Relaxed crystal structures

BaFeO3 (I4/mmm), relaxed in r2SCAN:
{"group": "I4/mmm", "cell": {"a": 5.555, "c": 8.052}, "sites": [["Ba", "4d", 0, 0.5, 0.25], ["Fe", "2a", 0, 0, 0], ["Fe", "2b", 0, 0, 0.5], ["O", "4e", 0, 0, 0.2261], ["O", "8h", 0.2605, 0.2605, 0]]}

Ba2FeTiO6 (I4/mmm), relaxed in r2SCAN:
{"group": "I4/mmm", "cell": {"a": 5.508, "c": 8.383}, "sites": [["Ba", "4d", 0, 0.5, 0.25], ["Ti", "2a", 0, 0, 0], ["Fe", "2b", 0, 0, 0.5], ["O", "4e", 0, 0, 0.2266], ["O", "8h", 0.2615, 0.2615, 0]]}

Ba3Fe2ReO9 (P63/mmc), relaxed in r2SCAN:
{"group": "P6_3/mmc", "cell": {"a": 5.734, "c": 14.091}, "sites": [["Ba", "2b", 0, 0, 0.25], ["Ba", "4f", "1/3", "2/3", 0.1029], ["Re", "2a", 0, 0, 0], ["Fe", "4f", "1/3", "2/3", 0.8405], ["O", "6h", 0.512, 0.024, 0.25], ["O", "12k", 0.8415, 0.683, 0.0771]]}

Ba2Fe5O10 (R-3m), relaxed in r2SCAN:
{"group": "R-3m", "cell": {"a": 5.866, "c": 44.496}, "sites": [["Ba", "6c", 0, 0, 0.0698], ["Ba", "6c", 0, 0, 0.1873], ["Fe", "9e", 0.5, 0, 0], ["Fe", "6c", 0, 0, 0.265], ["Fe", "6c", 0, 0, 0.3852], ["Fe", "6c", 0, 0, 0.4442], ["Fe", "3b", 0, 0, 0.5], ["O", "6c", 0, 0, 0.307], ["O", "18h", 0.1797, 0.8203, 0.0262], ["O", "18h", 0.4924, 0.5076, 0.0824], ["O", "18h", 0.1879, 0.8121, 0.1412]]}

Ba4Fe3ZrO12 (Im-3), relaxed in r2SCAN:
{"group": "Im-3", "cell": {"a": 8.05}, "sites": [["Ba", "8c", 0.25, 0.25, 0.25], ["Zr", "2a", 0, 0, 0], ["Fe", "6b", 0, 0.5, 0.5], ["O", "12d", 0.2606, 0, 0], ["O", "12e", 0.2252, 0, 0.5]]}

Ba3LaFe4O12 (R-3), relaxed in r2SCAN:
{"group": "R-3", "cell": {"a": 11.125, "c": 6.834}, "sites": [["Ba", "9d", 0.5, 0, 0.5], ["La", "3b", 0, 0, 0.5], ["Fe", "3a", 0, 0, 0], ["Fe", "9e", 0.5, 0, 0], ["O", "18f", 0.8342, 0.918, 0.1783], ["O", "18f", 0.0107, 0.2494, 0.4914]]}

Ba4Fe3TiO12 (Im-3), relaxed in r2SCAN:
{"group": "Im-3", "cell": {"a": 7.939}, "sites": [["Ba", "8c", 0.25, 0.25, 0.25], ["Ti", "2a", 0, 0, 0], ["Fe", "6b", 0, 0.5, 0.5], ["O", "12d", 0.2518, 0, 0], ["O", "12e", 0.2283, 0, 0.5]]}

Ba4Fe3SnO12 (Im-3), relaxed in r2SCAN:
{"group": "Im-3", "cell": {"a": 8.019}, "sites": [["Ba", "8c", 0.25, 0.25, 0.25], ["Sn", "2a", 0, 0, 0], ["Fe", "6b", 0, 0.5, 0.5], ["O", "12d", 0.2585, 0, 0], ["O", "12e", 0.2273, 0, 0.5]]}

Ba4Fe3HfO12 (Im-3), relaxed in r2SCAN:
{"group": "Im-3", "cell": {"a": 8.035}, "sites": [["Ba", "8c", 0.25, 0.25, 0.25], ["Hf", "2a", 0, 0, 0], ["Fe", "6b", 0, 0.5, 0.5], ["O", "12d", 0.2593, 0, 0], ["O", "12e", 0.2256, 0, 0.5]]}

Ba4Fe3HfO12 (Cm), relaxed in HSE06:
{"group": "Cm", "cell": {"a": 11.393, "b": 8.012, "c": 8.056, "beta": 134.97}, "sites": [["Ba", "4b", 0, 0.2453, 0], ["Ba", "4b", 0.0048, 0.25, 0.5096], ["Fe", "2a", 0.2561, 0, 0.0078], ["Fe", "2a", 0.7352, 0, 0.4839], ["Fe", "2a", 0.7532, 0, 0.0221], ["Hf", "2a", 0.2533, 0, 0.5047], ["O", "2a", 0.0401, 0, 0.7906], ["O", "2a", 0.2573, 0, 0.2491], ["O", "2a", 0.257, 0, 0.7682], ["O", "2a", 0.4835, 0, 0.2332], ["O", "2a", 0.5127, 0, 0.7656], ["O", "2a", 0.7502, 0, 0.2715], ["O", "2a", 0.751, 0, 0.7158], ["O", "2a", 0.9941, 0, 0.2476], ["O", "4b", 0.2516, 0.2599, 0.4993], ["O", "4b", 0.255, 0.277, 0.0091]]}

Ba4Fe3HfO12 (R3m), relaxed in r2SCAN:
{"group": "R3m", "cell": {"a": 5.756, "c": 28.019}, "sites": [["Ba", "3a", 0, 0, 0.128], ["Ba", "3a", 0, 0, 0.2848], ["Ba", "3a", 0, 0, 0.7135], ["Ba", "3a", 0, 0, 0.8695], ["Hf", "3a", 0, 0, -0.0002], ["Fe", "3a", 0, 0, 0.4115], ["Fe", "3a", 0, 0, 0.4975], ["Fe", "3a", 0, 0, 0.59], ["O", "9b", 0.1469, 0.8531, 0.4541], ["O", "9b", 0.1671, 0.8329, 0.6234], ["O", "9b", 0.8415, 0.1585, 0.3746], ["O", "9b", 0.8527, 0.1473, 0.5359]]}

Ba4Fe3HfO12 (R3m), relaxed in r2SCAN:
{"group": "R3m", "cell": {"a": 5.77, "c": 57.041}, "sites": [["Ba", "3a", 0, 0, 0.3551], ["Ba", "3a", 0, 0, 0.0697], ["Ba", "3a", 0, 0, 0.775], ["Ba", "3a", 0, 0, 0.1431], ["Ba", "3a", 0, 0, 0.8495], ["Ba", "3a", 0, 0, 0.5629], ["Ba", "3a", 0, 0, 0.9354], ["Ba", "3a", 0, 0, 0.643], ["Hf", "3a", 0, 0, 0.0006], ["Hf", "3a", 0, 0, 0.7093], ["Fe", "3a", 0, 0, 0.4138], ["Fe", "3a", 0, 0, 0.4593], ["Fe", "3a", 0, 0, 0.5048], ["Fe", "3a", 0, 0, 0.2036], ["Fe", "3a", 0, 0, 0.2496], ["Fe", "3a", 0, 0, 0.2945], ["O", "9b", 0.8321, 0.1679, 0.0195], ["O", "9b", 0.4982, 0.5018, 0.0625], ["O", "9b", 0.1852, 0.8148, 0.1061], ["O", "9b", 0.4817, 0.5183, 0.1457], ["O", "9b", 0.1681, 0.8319, 0.1889], ["O", "9b", 0.8529, 0.1471, 0.2324], ["O", "9b", 0.1423, 0.8577, 0.2728], ["O", "9b", 0.8428, 0.1572, 0.3115]]}
